Relaxed structures from a DFT study of these cases:
- an O vacancy with added NH near the interface of amorphous HfO2 on amorphous In2O3
- an O vacancy near the interface of amorphous HfO2 on amorphous In2O3

They can include metastable forms and reference structures, such as a clean host or a free molecule. Learned potentials proposed many of the starting structures, and made any amorphous part.

A periodic cell (HHf40In52NO157), relaxed in r2SCAN:
251
Lattice="11 0 0 0 11 0 0 0 26.2338" pbc="T T T"
O 10.887 9.495 0.019
Hf 7.723 8.143 0.216
Hf 5.579 5.486 0.326
O 9.527 7.154 0.271
O 5.839 9.471 0.262
O 10.981 4.587 0.429
O 3.892 6.456 0.536
In 9.835 0.235 0.622
O 1.075 0.835 0.567
In 1.804 5.707 0.589
O 7.732 0.877 0.742
O 2.722 3.687 0.993
O 2.798 9.68 1.115
In 5.732 0.348 1.389
In 0.77 2.913 1.409
In 4.322 8.297 1.414
O 3.787 1.278 1.593
O 6.516 7.191 1.65
O 8.675 9.355 1.664
O 9.916 1.987 1.871
In 10.73 8.341 1.904
In 7.938 2.861 2.037
O 5.579 4.618 2.107
O 1.517 7.267 2.09
In 2.134 0.154 2.449
O 6.102 2.03 2.629
In 4.189 3.077 2.694
O 1.034 4.774 2.893
O 8.241 4.694 3.097
O 0.21 10.194 3.089
O 5.645 10.165 3.219
O 1.387 1.96 3.283
In 7.509 9.171 3.335
O 4.274 7.495 3.393
In 6.479 5.952 3.458
In 10.162 5.344 3.598
O 9.992 7.455 3.716
In 2.372 6.445 3.792
In 10.306 1.401 3.893
O 8.267 1.951 4.056
O 3.505 4.519 4.178
In 6.355 0.941 4.541
O 7.147 7.584 4.519
O 2.71 10.555 4.486
O 4.356 2.004 4.633
O 10.428 3.413 4.706
In 1.571 3.612 4.66
In 4.262 9.043 4.845
O 7.908 10.41 4.951
In 0.829 9.606 5.067
O 2.262 8.045 5.285
In 8.317 3.591 5.431
O 6.418 5.022 5.414
O 1.275 5.59 5.571
In 8.956 7.519 5.647
O 10.727 0.468 5.689
O 9.258 5.494 5.678
In 4.809 3.72 5.801
In 3.222 0.876 6.112
O 5.136 10.696 6.139
O 6.716 2.4 6.166
O 1.846 2.557 6.432
O 10.381 8.874 6.466
O 4.641 7.91 6.635
In 9.014 10.541 6.664
In 10.772 4.954 7.038
In 2.636 6.722 6.994
In 6.038 6.33 7.147
O 4.195 5.192 7.244
O 7.598 7.886 7.204
O 4.241 2.336 7.441
O 9.663 3.097 7.381
In 0.344 1.575 7.524
O 1.903 10.872 7.544
In 6.038 1.346 7.797
In 5.757 9.313 7.861
O 1.594 5.017 8.142
O 7.431 10.749 8.093
O 10.099 6.474 8.338
O 10.153 0.071 8.388
In 2.995 3.598 8.527
O 7.299 5.157 8.593
O 1.711 7.68 8.575
In 0.358 9.226 8.581
O 4.727 10.94 8.936
In 8.276 7.165 9.112
O 5.949 7.643 9.128
O 1.553 2.132 9.337
In 8.721 3.491 9.273
In 2.677 0.284 9.538
O 6.665 2.394 9.512
In 0.73 6.051 9.737
O 9.556 8.86 9.736
O 10.494 4.307 9.928
In 8.646 10.783 10.017
O 4.067 4.12 10.204
In 6.055 4.466 10.169
O 1.369 9.943 10.39
O 9.378 1.775 10.529
In 5.598 0.855 10.738
O 6.626 10.032 10.895
In 0.448 2.881 11.073
O 7.907 7.311 11.202
In 5.649 7.987 11.177
O 3.632 1.036 11.277
O 7.86 4.254 11.276
O 3.54 7.404 11.277
O 1.67 4.764 11.514
O 0.424 7.159 11.452
O 5.735 5.866 11.744
In 9.66 8.29 11.871
In 1.959 8.607 11.87
In 3.656 5.397 11.962
O 8.927 10.305 12.134
In 8.464 2.548 12.287
O 6.689 1.371 12.39
In 7.677 5.853 12.73
O 1.063 1.723 12.777
O 10.241 3.692 12.821
In 3.109 2.144 12.95
In 0.234 5.529 12.969
O 4.376 3.707 13.152
O 5.807 8.61 13.195
In 6.993 10.354 13.202
O 0.195 9.043 13.31
O 9.495 6.772 13.437
H 6.507 2.485 13.46
O 3.107 9.101 13.532
In 10.145 10.776 13.749
O 9.263 1.629 14.005
O 6.95 3.234 13.993
O 4.039 6.086 14.237
O 1.481 4.099 14.3
O 3.651 1.018 14.595
Hf 0.142 2.674 14.572
O 6.892 5.761 14.656
O 0.839 6.544 14.719
Hf 4.482 8.133 14.747
O 8.838 9.28 14.726
In 2.221 10.462 14.789
Hf 5.296 4.352 14.87
N 6.858 0.351 15.117
O 0.49 0.575 15.161
Hf 10.47 7.988 15.216
Hf 7.921 2.145 15.636
O 9.614 3.65 15.59
Hf 2.4 5.547 15.57
O 6.188 8.338 15.802
O 1.193 8.9 15.75
O 3.546 3.875 15.945
O 3.859 9.776 16.063
Hf 4.957 0.619 16.16
O 5.883 2.678 16.28
O 9.285 6.528 16.322
O 3.318 7.229 16.356
Hf 7.174 6.796 16.467
Hf 8.027 10.079 16.496
O 9.133 0.823 16.585
O 0.857 2.479 16.612
O 5.656 5.401 16.756
O 10.057 9.425 16.953
Hf 9.402 4.693 17.282
Hf 0.086 0.771 17.419
O 1.708 5.081 17.394
Hf 2.263 8.566 17.412
O 8.034 3.204 17.499
O 6.195 10.671 17.506
O 3.66 1.209 17.648
Hf 2.555 3.116 17.671
O 7.831 8.354 17.764
O 1.535 10.45 17.901
Hf 6.237 3.995 18.013
O 0.657 7.512 18.135
O 7.664 5.597 18.249
O 4.381 3.496 18.565
O 10.599 4.446 18.805
Hf 9.904 8.629 18.819
O 8.45 10.388 18.826
O 10.067 1.56 19.045
O 1.482 1.69 18.965
Hf 6.558 9.662 19.149
O 3.186 9.06 19.215
Hf 2.944 0.181 19.37
Hf 1.196 5.836 19.377
O 5.833 7.822 19.382
O 3.134 6.278 19.588
O 2.119 3.903 19.653
O 9.058 7.18 19.911
O 4.968 10.727 19.936
Hf 0.228 2.934 20.145
O 6.141 4.461 20.101
Hf 7.149 6.392 20.219
O 10.488 9.905 20.255
Hf 8.935 0.594 20.435
Hf 4.087 3.682 20.536
Hf 4.025 7.671 20.522
O 7.203 1.796 20.605
O 0.51 7.426 20.659
O 3.667 1.717 20.792
O 7.186 10.236 21.079
O 0.281 4.915 21.199
O 1.927 10.758 21.216
O 8.43 5.131 21.309
O 9.578 2.484 21.352
O 5.482 6.646 21.521
Hf 5.629 0.778 21.552
Hf 0.852 9.105 21.734
Hf 7.449 3.486 21.84
Hf 9.903 6.531 21.843
O 1.087 2.47 22.006
O 3.195 4.729 21.996
O 7.803 7.593 21.998
O 2.788 8.064 22.058
O 5.372 2.853 22.167
O 9.331 0.118 22.383
O 10.018 8.523 22.647
O 4.259 10.922 22.738
Hf 2.473 1.06 22.824
Hf 8.055 9.553 22.89
Hf 1.321 4.445 23.033
O 6.468 4.777 23.217
O 0.651 6.456 23.225
Hf 10.237 1.783 23.289
Hf 6.496 6.797 23.383
O 6.79 0.32 23.526
O 8.216 2.774 23.522
Hf 4.445 4.395 23.625
O 6.171 8.828 23.65
O 0.818 0.591 23.829
O 2.997 2.819 23.822
O 1.163 9.033 23.826
O 9.21 6.281 23.902
O 10.76 3.65 24.022
O 4.572 6.431 23.986
Hf 2.632 7.305 24.016
O 2.502 5.225 24.521
Hf 5.037 10.3 24.54
Hf 10.482 7.867 24.689
O 8.596 9.017 24.809
O 3.146 0.426 24.869
O 3.534 8.908 24.92
O 9.364 1.116 25.021
Hf 7.438 1.767 25.104
In 9.405 4.748 25.331
O 6.9 6.558 25.426
O 4.987 3.879 25.519
O 5.49 1.128 25.584
O 1.287 7.374 25.618
Hf 1.792 10.086 25.559
In 3.546 2.24 25.878
O 7.843 3.602 26.194

A periodic cell (HHf40In52NO157), relaxed in r2SCAN:
251
Lattice="11 0 0 0 11 0 0 0 26.2338" pbc="T T T"
O 10.892 9.496 0.016
Hf 7.729 8.139 0.213
Hf 5.578 5.486 0.318
O 9.535 7.161 0.279
O 5.843 9.473 0.269
O 10.985 4.581 0.411
O 3.89 6.453 0.533
In 9.843 0.236 0.633
O 1.071 0.84 0.573
In 1.806 5.699 0.566
O 7.736 0.875 0.75
O 2.72 3.684 0.996
O 2.79 9.678 1.121
In 5.73 0.35 1.391
In 0.763 2.917 1.413
In 4.318 8.296 1.403
O 3.783 1.277 1.596
O 6.508 7.19 1.645
O 8.667 9.349 1.674
O 9.908 1.993 1.888
In 10.723 8.331 1.897
In 7.929 2.863 2.037
O 5.578 4.614 2.1
O 1.504 7.247 2.078
In 2.122 0.157 2.449
O 6.096 2.028 2.64
In 4.184 3.078 2.694
O 1.007 4.757 2.898
O 8.241 4.699 3.088
O 0.195 10.194 3.075
O 5.624 10.174 3.235
O 1.372 1.959 3.294
In 7.488 9.182 3.337
In 6.479 5.949 3.448
O 4.256 7.501 3.388
In 10.151 5.349 3.617
O 10.019 7.468 3.744
In 2.358 6.442 3.781
In 10.291 1.422 3.91
O 8.249 1.965 4.079
O 3.493 4.518 4.175
O 7.148 7.579 4.507
O 2.675 10.562 4.504
In 6.334 0.948 4.56
O 4.339 2 4.647
In 1.563 3.612 4.663
O 10.417 3.42 4.759
In 4.228 9.049 4.837
In 0.784 9.591 5.044
O 7.872 10.412 4.97
O 2.233 8.048 5.273
O 6.399 5.013 5.408
In 8.286 3.595 5.456
O 1.257 5.595 5.563
O 10.702 0.47 5.698
O 9.223 5.502 5.677
In 8.944 7.531 5.653
In 4.787 3.716 5.81
In 3.189 0.873 6.134
O 6.693 2.392 6.204
O 5.09 10.692 6.168
O 1.828 2.562 6.44
O 10.354 8.898 6.483
O 4.611 7.906 6.627
In 8.979 10.559 6.681
In 10.744 4.954 7.021
In 2.611 6.733 6.984
In 6.018 6.334 7.133
O 4.171 5.199 7.238
O 7.566 7.888 7.193
O 9.628 3.114 7.423
In 0.311 1.598 7.523
O 4.21 2.338 7.461
O 1.862 10.895 7.601
In 5.703 9.33 7.85
In 6.003 1.363 7.851
O 1.563 5.029 8.129
O 7.386 10.755 8.113
O 10.064 6.474 8.321
O 10.103 0.123 8.409
In 2.966 3.616 8.535
O 7.266 5.164 8.591
O 1.682 7.708 8.56
In 0.352 9.278 8.583
O 4.671 10.944 8.995
In 8.252 7.188 9.1
O 5.937 7.699 9.135
O 1.499 2.169 9.345
In 8.702 3.511 9.326
In 2.623 0.34 9.602
O 6.607 2.372 9.594
In 0.705 6.078 9.707
O 9.539 8.889 9.713
O 10.466 4.354 9.972
In 8.604 10.824 10.026
O 4.04 4.163 10.19
In 6.029 4.476 10.17
O 1.323 9.974 10.441
O 9.3 1.82 10.641
In 5.493 0.853 10.799
O 6.631 10.12 10.994
In 0.398 2.896 11.082
O 7.889 7.364 11.189
In 5.63 8.015 11.177
O 3.548 1.153 11.349
O 7.849 4.313 11.273
O 3.537 7.41 11.25
O 0.438 7.166 11.431
O 1.679 4.743 11.529
O 5.723 5.894 11.713
In 9.673 8.295 11.837
In 1.98 8.603 11.877
In 3.665 5.398 11.981
O 8.976 10.315 12.113
In 8.408 2.7 12.434
O 6.632 1.415 12.458
O 0.942 1.587 12.722
In 7.641 5.923 12.731
O 10.281 3.706 12.863
In 0.231 5.541 12.93
H 6.152 1.913 13.139
In 2.991 2.273 13.082
O 4.504 3.651 13.119
O 5.841 8.567 13.201
In 10.494 0.001 13.329
O 0.206 9.054 13.277
In 7.146 10.217 13.305
O 9.501 6.787 13.394
O 3.134 9.088 13.541
O 9.299 1.599 13.996
O 7.172 3.427 14.131
O 1.645 3.89 14.208
O 3.995 6.056 14.167
O 3.656 1.018 14.592
Hf 0.132 2.658 14.633
O 6.772 5.969 14.601
O 0.8 6.421 14.728
Hf 4.506 8.084 14.738
O 8.762 9.197 14.718
Hf 5.408 4.324 14.835
In 2.257 10.437 14.834
N 6.868 0.353 15.092
O 0.512 0.551 15.131
Hf 10.445 8.018 15.16
Hf 2.433 5.491 15.538
Hf 7.918 2.164 15.604
O 9.71 3.675 15.632
O 1.213 8.826 15.712
O 3.602 3.853 15.936
O 6.142 8.378 15.864
O 3.866 9.748 16.079
Hf 4.981 0.604 16.154
O 5.9 2.642 16.276
O 9.277 6.542 16.293
O 3.336 7.17 16.331
Hf 7.178 6.836 16.456
Hf 8.077 10.102 16.469
O 9.163 0.844 16.585
O 0.901 2.44 16.616
O 5.713 5.374 16.723
O 10.086 9.422 16.918
Hf 9.417 4.728 17.293
Hf 0.093 0.744 17.407
O 1.741 5.05 17.376
Hf 2.28 8.525 17.388
O 8.058 3.229 17.472
O 6.244 10.704 17.504
O 3.685 1.186 17.646
Hf 2.598 3.094 17.659
O 7.861 8.374 17.757
O 1.556 10.419 17.86
Hf 6.265 3.991 18.006
O 0.672 7.488 18.136
O 7.672 5.618 18.251
O 4.415 3.476 18.563
O 10.621 4.443 18.804
Hf 9.919 8.623 18.797
O 8.491 10.385 18.825
O 10.093 1.549 19.046
O 1.507 1.661 18.966
Hf 6.592 9.66 19.126
O 3.186 9.033 19.199
Hf 2.957 0.155 19.352
Hf 1.224 5.818 19.37
O 5.858 7.819 19.373
O 2.145 3.881 19.644
O 3.165 6.258 19.583
O 9.082 7.181 19.907
O 4.98 10.694 19.929
Hf 0.255 2.917 20.135
O 6.166 4.455 20.099
Hf 7.169 6.39 20.216
O 10.522 9.884 20.24
Hf 8.956 0.588 20.433
Hf 4.11 3.668 20.529
Hf 4.047 7.665 20.509
O 7.221 1.786 20.602
O 0.542 7.399 20.664
O 3.698 1.698 20.778
O 7.205 10.229 21.069
O 0.306 4.898 21.196
O 1.953 10.742 21.215
O 8.452 5.124 21.305
O 9.598 2.475 21.35
Hf 5.64 0.764 21.534
O 5.5 6.64 21.519
Hf 0.872 9.088 21.722
Hf 7.468 3.478 21.834
Hf 9.927 6.52 21.836
O 1.107 2.453 22.001
O 3.214 4.714 21.993
O 7.821 7.586 21.996
O 2.815 8.051 22.054
O 5.391 2.844 22.161
O 9.352 0.104 22.379
O 10.036 8.512 22.64
O 4.279 10.919 22.739
Hf 2.487 1.046 22.819
Hf 8.068 9.543 22.883
Hf 1.339 4.432 23.026
O 6.486 4.768 23.215
O 0.665 6.444 23.225
Hf 10.253 1.769 23.287
Hf 6.513 6.789 23.379
O 6.809 0.308 23.529
O 8.233 2.767 23.522
Hf 4.463 4.383 23.619
O 6.183 8.819 23.652
O 0.835 0.582 23.835
O 3.011 2.809 23.819
O 1.179 9.025 23.817
O 9.224 6.272 23.902
O 10.777 3.636 24.014
O 4.589 6.418 23.99
Hf 2.649 7.298 24.01
O 2.515 5.218 24.519
Hf 5.05 10.295 24.539
Hf 10.492 7.859 24.683
O 8.605 9.006 24.803
O 3.157 0.417 24.873
O 3.546 8.9 24.925
O 9.377 1.107 25.025
Hf 7.449 1.753 25.099
In 9.409 4.722 25.31
O 6.913 6.55 25.426
O 4.989 3.873 25.52
O 5.498 1.124 25.585
O 1.298 7.377 25.612
Hf 1.797 10.078 25.552
In 3.548 2.236 25.877
O 7.848 3.59 26.19

A periodic cell (HHf40In52NO157, charge +1, net moment 1 μB), relaxed in r2SCAN:
251
Lattice="11 0 0 0 11 0 0 0 26.2338" pbc="T T T"
Hf 7.711 8.146 0.208
Hf 5.628 5.453 0.312
O 9.521 7.178 0.282
O 5.82 9.48 0.276
O 10.949 4.584 0.408
In 1.809 5.67 0.507
O 3.917 6.409 0.5
O 1.037 0.848 0.575
In 9.808 0.238 0.665
O 7.696 0.905 0.764
O 2.684 3.678 0.991
O 2.764 9.684 1.121
In 4.273 8.273 1.332
In 5.689 0.352 1.405
In 0.719 2.915 1.409
O 3.745 1.284 1.601
O 6.507 7.16 1.601
O 8.655 9.387 1.641
O 9.866 2.003 1.929
In 10.739 8.319 1.859
In 7.879 2.876 2.041
O 1.522 7.21 2.026
O 5.58 4.595 2.102
In 2.09 0.16 2.456
O 6.068 2.014 2.669
In 4.177 3.077 2.688
O 0.947 4.719 2.891
O 0.195 10.153 3.04
O 8.167 4.7 3.163
O 1.308 1.948 3.302
In 7.484 9.257 3.304
O 5.595 10.192 3.252
In 6.306 6.044 3.447
O 4.296 7.467 3.35
In 10.111 5.364 3.572
In 2.362 6.426 3.725
O 10.007 7.469 3.692
In 10.244 1.485 3.973
O 8.21 2.01 4.103
O 3.483 4.531 4.137
O 7.107 7.649 4.451
O 2.659 10.573 4.507
In 6.304 0.964 4.606
In 1.577 3.594 4.627
O 4.303 2.025 4.659
In 4.233 9.06 4.801
O 10.398 3.472 4.881
O 7.888 10.456 4.946
In 0.766 9.579 5.006
O 2.24 8.046 5.188
In 8.115 3.741 5.312
O 6.307 5.09 5.396
O 1.278 5.603 5.501
In 8.89 7.575 5.57
O 10.702 0.468 5.708
O 9.177 5.555 5.657
In 4.743 3.725 5.832
In 3.187 0.877 6.145
O 5.081 10.707 6.15
O 6.654 2.462 6.231
O 1.822 2.568 6.425
O 10.336 8.877 6.448
O 4.58 7.939 6.618
In 8.975 10.557 6.678
In 10.761 4.84 6.821
In 2.602 6.731 6.891
O 7.557 7.92 7.149
O 4.111 5.217 7.211
In 5.955 6.361 7.183
O 4.187 2.345 7.497
In 0.32 1.61 7.555
O 9.785 3.136 7.643
O 1.877 10.916 7.627
In 5.683 9.387 7.845
In 6.022 1.445 7.94
O 1.49 4.995 8.08
O 7.391 10.799 8.093
O 10.108 0.112 8.41
O 9.816 6.013 8.446
O 1.552 7.693 8.389
In 0.426 9.397 8.533
In 2.932 3.638 8.559
O 7.189 5.169 8.598
O 4.698 10.953 9.031
In 8.188 7.248 9.052
O 5.931 7.707 9.087
O 1.5 2.152 9.385
In 8.988 4.014 9.38
In 0.627 6.165 9.535
In 2.695 0.369 9.634
O 9.622 8.812 9.624
O 6.479 2.303 9.759
In 8.624 10.833 10.013
O 4.046 4.327 10.111
In 6.06 4.366 10.192
O 1.411 9.938 10.397
O 10.686 4.517 10.494
O 9.339 1.829 10.626
In 5.537 0.794 10.941
O 6.676 10.002 10.883
In 0.306 2.625 11.135
O 7.962 7.316 11.159
In 5.708 7.98 11.156
O 7.921 4.264 11.262
O 3.613 7.418 11.259
O 3.562 1.128 11.437
O 0.619 7.053 11.381
O 5.806 5.868 11.7
In 9.799 8.218 11.705
O 1.963 4.257 11.846
In 2.049 8.601 11.864
In 3.747 5.425 11.966
O 9.048 10.2 12.062
In 8.299 2.549 12.422
O 6.732 1.155 12.581
In 0.268 5.316 12.692
In 7.705 5.852 12.714
O 0.913 1.443 12.819
In 2.863 2.542 12.925
O 10.24 3.553 12.965
O 4.57 3.685 13.122
O 5.875 8.567 13.195
O 0.284 8.979 13.192
In 7.199 10.175 13.201
O 9.594 6.713 13.282
O 3.18 9.149 13.538
In 10.4 10.852 13.494
H 4.155 0.524 13.646
O 9.229 1.497 14.052
O 7.253 3.5 14.14
O 4.056 6.072 14.176
O 3.726 1 14.378
O 1.635 3.768 14.386
O 0.931 6.326 14.454
O 6.844 6.017 14.587
Hf 0.101 2.57 14.679
Hf 4.539 8.083 14.729
Hf 5.46 4.332 14.797
O 9.009 9.249 14.787
Hf 10.526 7.753 14.936
In 2.17 10.355 14.85
N 6.87 0.301 15.079
O 0.511 0.487 15.221
Hf 2.47 5.467 15.495
Hf 7.94 2.251 15.631
O 9.68 3.636 15.675
O 1.106 8.719 15.728
O 3.644 3.863 15.95
O 6.125 8.373 15.895
O 3.861 9.823 16.032
Hf 4.962 0.629 16.219
O 9.347 6.519 16.221
O 5.915 2.643 16.251
O 3.314 7.217 16.294
Hf 7.215 6.86 16.435
Hf 8.29 10.136 16.516
O 9.171 0.955 16.63
O 0.88 2.425 16.673
O 5.73 5.417 16.697
O 10.216 9.761 17.219
Hf 9.417 4.734 17.305
O 1.722 5.087 17.336
Hf 2.253 8.507 17.405
O 6.33 10.751 17.381
Hf 0.097 0.714 17.506
O 8.027 3.268 17.506
O 3.659 1.232 17.582
Hf 2.561 3.132 17.641
O 8 8.418 17.693
O 1.681 10.441 17.812
Hf 6.235 4.041 17.998
O 7.686 5.669 18.233
O 0.658 7.498 18.157
O 4.404 3.466 18.56
O 10.617 4.459 18.811
Hf 9.986 8.647 18.896
O 8.423 10.436 18.903
O 1.502 1.641 19.014
O 10.075 1.571 19.104
Hf 6.569 9.714 19.098
O 3.225 9.039 19.19
Hf 2.946 0.161 19.364
Hf 1.207 5.826 19.374
O 5.888 7.863 19.353
O 2.126 3.897 19.622
O 3.151 6.273 19.554
O 5.002 10.822 19.816
O 9.051 7.215 19.938
O 6.152 4.487 20.079
Hf 0.242 2.93 20.156
Hf 7.165 6.413 20.215
O 10.529 9.949 20.297
Hf 8.919 0.633 20.477
Hf 4.101 3.684 20.522
Hf 4.041 7.663 20.5
O 7.207 1.821 20.632
O 0.496 7.451 20.634
O 3.678 1.718 20.794
O 7.119 10.238 21.091
O 0.299 4.926 21.191
O 1.975 10.735 21.207
O 8.44 5.145 21.309
O 9.58 2.515 21.393
Hf 5.611 0.799 21.523
O 5.493 6.658 21.491
Hf 0.873 9.105 21.749
Hf 9.907 6.545 21.849
Hf 7.462 3.507 21.861
O 1.098 2.47 22.001
O 3.195 4.731 21.979
O 7.803 7.603 22.018
O 2.804 8.061 22.032
O 5.375 2.873 22.157
O 9.298 0.136 22.414
O 10.022 8.537 22.649
O 4.271 10.923 22.724
Hf 2.476 1.064 22.815
Hf 8.034 9.562 22.895
Hf 1.325 4.449 23.018
O 6.462 4.796 23.212
O 0.679 6.478 23.192
Hf 10.232 1.788 23.318
Hf 6.471 6.818 23.373
O 6.789 0.337 23.562
O 8.213 2.816 23.565
Hf 4.444 4.396 23.612
O 6.153 8.842 23.659
O 0.813 0.588 23.815
O 2.994 2.823 23.81
O 1.18 9.043 23.821
O 9.249 6.28 23.906
O 4.55 6.44 23.942
O 10.773 3.656 24.016
Hf 2.629 7.314 24.001
O 2.495 5.227 24.518
Hf 5.027 10.317 24.544
Hf 10.475 7.879 24.685
O 8.582 9.017 24.802
O 3.134 0.432 24.857
O 3.531 8.907 24.943
O 9.357 1.148 25.062
Hf 7.415 1.767 25.114
In 9.377 4.723 25.305
O 6.91 6.56 25.393
O 4.973 3.87 25.502
O 5.463 1.135 25.605
O 1.277 7.375 25.602
Hf 1.775 10.1 25.557
In 3.523 2.248 25.873
O 7.781 3.648 26.217
O 10.872 9.51 26.231

A periodic cell (HHf40In52NO157, charge +1, net moment 1 μB), relaxed in r2SCAN:
251
Lattice="11 0 0 0 11 0 0 0 26.2338" pbc="T T T"
O 10.868 9.513 -0.002
Hf 7.711 8.148 0.201
Hf 5.644 5.444 0.315
O 9.52 7.181 0.279
O 5.818 9.476 0.28
O 10.947 4.588 0.41
In 1.812 5.67 0.488
O 3.928 6.397 0.503
O 1.033 0.849 0.578
In 9.803 0.242 0.657
O 7.693 0.911 0.761
O 2.682 3.676 0.994
O 2.755 9.679 1.121
In 4.266 8.269 1.316
In 5.688 0.349 1.402
In 0.716 2.917 1.408
O 3.742 1.28 1.602
O 6.525 7.153 1.607
O 8.652 9.391 1.641
O 9.864 2.005 1.926
In 10.733 8.319 1.855
In 7.875 2.872 2.038
O 1.51 7.199 2.02
O 5.583 4.588 2.107
In 2.085 0.156 2.453
O 6.065 2.01 2.669
In 4.174 3.073 2.684
O 0.941 4.712 2.899
O 0.19 10.151 3.049
O 8.167 4.69 3.172
O 1.304 1.943 3.304
O 4.291 7.461 3.338
In 7.481 9.242 3.3
O 5.597 10.188 3.251
In 6.308 6.036 3.447
In 10.108 5.365 3.576
In 2.36 6.416 3.715
O 9.992 7.47 3.692
In 10.243 1.474 3.965
O 8.209 1.993 4.1
O 3.48 4.523 4.139
O 7.089 7.645 4.461
O 2.658 10.563 4.503
In 6.304 0.953 4.597
In 1.572 3.587 4.629
O 4.304 2.013 4.657
In 4.23 9.047 4.788
O 10.39 3.463 4.89
In 0.764 9.573 5.012
O 7.877 10.432 4.96
O 2.237 8.037 5.182
In 8.122 3.727 5.311
O 6.309 5.073 5.397
O 1.273 5.598 5.501
In 8.877 7.575 5.571
O 10.689 0.463 5.708
O 9.173 5.555 5.666
In 4.743 3.71 5.828
In 3.185 0.865 6.136
O 5.081 10.691 6.142
O 6.661 2.444 6.231
O 1.825 2.557 6.423
O 10.325 8.872 6.456
O 4.579 7.913 6.608
In 8.965 10.556 6.686
In 10.758 4.843 6.824
In 2.603 6.717 6.882
O 4.11 5.199 7.211
In 5.955 6.337 7.182
O 7.544 7.902 7.158
In 0.308 1.608 7.541
O 4.191 2.324 7.493
O 9.778 3.139 7.645
O 1.855 10.892 7.6
In 5.678 9.365 7.818
In 6.025 1.424 7.931
O 1.492 4.981 8.078
O 7.386 10.775 8.126
O 10.099 0.113 8.413
O 1.54 7.68 8.371
O 9.815 6.008 8.477
In 0.399 9.375 8.525
In 2.933 3.616 8.553
O 7.186 5.167 8.607
O 4.671 10.913 9
In 8.173 7.245 9.067
O 5.926 7.726 9.108
O 1.488 2.137 9.357
In 9.028 4.024 9.394
In 0.647 6.154 9.539
In 2.655 0.337 9.598
O 9.595 8.827 9.64
O 6.472 2.254 9.771
In 8.631 10.852 10.032
O 4.055 4.292 10.104
In 6.072 4.328 10.191
O 1.4 9.896 10.383
O 10.732 4.494 10.509
O 9.373 1.831 10.655
In 5.435 0.763 10.889
O 6.626 10.058 11.009
In 0.404 2.618 11.167
O 7.931 7.35 11.17
In 5.646 7.939 11.164
O 7.944 4.283 11.258
O 3.572 7.334 11.26
O 3.496 1.144 11.378
O 0.601 7.04 11.379
O 5.798 5.822 11.701
In 9.784 8.228 11.718
O 1.98 4.164 11.911
In 2.039 8.568 11.867
In 3.748 5.332 11.987
O 8.995 10.223 12.096
In 8.421 2.613 12.432
O 6.636 1.29 12.56
In 0.291 5.316 12.701
In 7.691 5.893 12.71
O 0.904 1.407 12.865
O 10.28 3.553 12.992
In 2.916 2.398 13.067
O 4.612 3.592 13.143
H 6.153 1.853 13.192
O 5.87 8.456 13.197
O 0.257 8.97 13.171
In 7.149 10.096 13.235
O 9.595 6.709 13.281
O 3.167 9.09 13.535
In 10.36 10.819 13.563
O 9.198 1.489 14.06
O 7.2 3.376 14.123
O 4.073 6.015 14.184
O 1.624 3.759 14.437
O 0.948 6.338 14.449
O 3.622 1.054 14.574
O 6.904 5.916 14.612
Hf 0.11 2.548 14.71
Hf 5.456 4.318 14.828
Hf 4.5 8.06 14.752
O 9.005 9.238 14.787
In 2.23 10.441 14.781
Hf 10.552 7.759 14.947
N 6.858 0.281 15.046
O 0.489 0.475 15.254
Hf 2.465 5.435 15.508
Hf 7.946 2.238 15.681
O 9.648 3.615 15.678
O 1.125 8.767 15.685
O 6.146 8.337 15.844
O 3.66 3.86 15.976
O 3.831 9.76 16.066
Hf 4.867 0.662 16.152
O 9.368 6.51 16.229
O 5.921 2.633 16.278
O 3.309 7.179 16.295
Hf 7.232 6.843 16.439
Hf 8.27 10.113 16.531
O 9.159 0.928 16.636
O 0.856 2.425 16.703
O 5.736 5.415 16.716
O 10.207 9.737 17.22
Hf 9.421 4.727 17.314
O 1.716 5.065 17.345
O 6.307 10.709 17.324
Hf 2.279 8.549 17.352
Hf 0.089 0.696 17.514
O 8.033 3.258 17.542
O 3.662 1.219 17.627
Hf 2.558 3.107 17.66
O 7.999 8.396 17.693
O 1.661 10.441 17.848
Hf 6.236 4.035 18.019
O 0.689 7.498 18.128
O 7.699 5.661 18.24
O 4.402 3.467 18.571
O 10.616 4.465 18.821
Hf 10.02 8.621 18.893
O 8.398 10.447 18.884
O 1.495 1.639 19.03
O 10.064 1.575 19.103
Hf 6.545 9.729 19.068
O 3.233 9.032 19.175
O 5.887 7.867 19.347
Hf 2.945 0.159 19.373
Hf 1.222 5.829 19.357
O 2.122 3.891 19.628
O 3.169 6.242 19.577
O 4.997 10.825 19.826
O 9.054 7.213 19.94
O 6.149 4.496 20.089
Hf 0.234 2.932 20.158
Hf 7.164 6.426 20.213
O 10.522 9.949 20.285
Hf 8.906 0.629 20.466
Hf 4.094 3.692 20.529
Hf 4.04 7.665 20.489
O 7.199 1.83 20.629
O 0.491 7.461 20.605
O 3.672 1.724 20.808
O 7.119 10.245 21.086
O 0.301 4.933 21.192
O 1.967 10.737 21.218
O 8.437 5.15 21.311
O 9.571 2.518 21.392
Hf 5.611 0.804 21.526
O 5.492 6.668 21.491
Hf 0.869 9.106 21.741
Hf 9.909 6.543 21.841
Hf 7.458 3.514 21.86
O 1.089 2.472 22.007
O 3.189 4.733 21.99
O 7.801 7.607 22.017
O 2.799 8.066 22.023
O 5.373 2.88 22.164
O 9.298 0.138 22.407
O 10.021 8.537 22.641
O 4.269 10.926 22.727
Hf 2.472 1.067 22.817
Hf 8.032 9.565 22.884
Hf 1.321 4.452 23.016
O 6.459 4.803 23.217
O 0.684 6.488 23.181
Hf 10.229 1.791 23.313
Hf 6.462 6.825 23.367
O 6.786 0.344 23.562
O 8.211 2.826 23.568
Hf 4.442 4.398 23.616
O 6.153 8.848 23.661
O 0.809 0.595 23.824
O 2.991 2.825 23.816
O 1.177 9.05 23.815
O 9.256 6.281 23.905
O 4.542 6.444 23.937
O 10.77 3.658 24.018
Hf 2.626 7.319 23.99
O 2.487 5.233 24.523
Hf 5.024 10.32 24.541
Hf 10.472 7.882 24.678
O 8.584 9.021 24.796
O 3.131 0.431 24.86
O 3.529 8.907 24.943
O 9.35 1.153 25.06
Hf 7.409 1.77 25.108
In 9.375 4.724 25.303
O 6.906 6.566 25.39
O 4.971 3.868 25.506
O 5.459 1.134 25.606
O 1.277 7.385 25.597
Hf 1.769 10.098 25.552
In 3.518 2.247 25.874
O 7.769 3.662 26.221
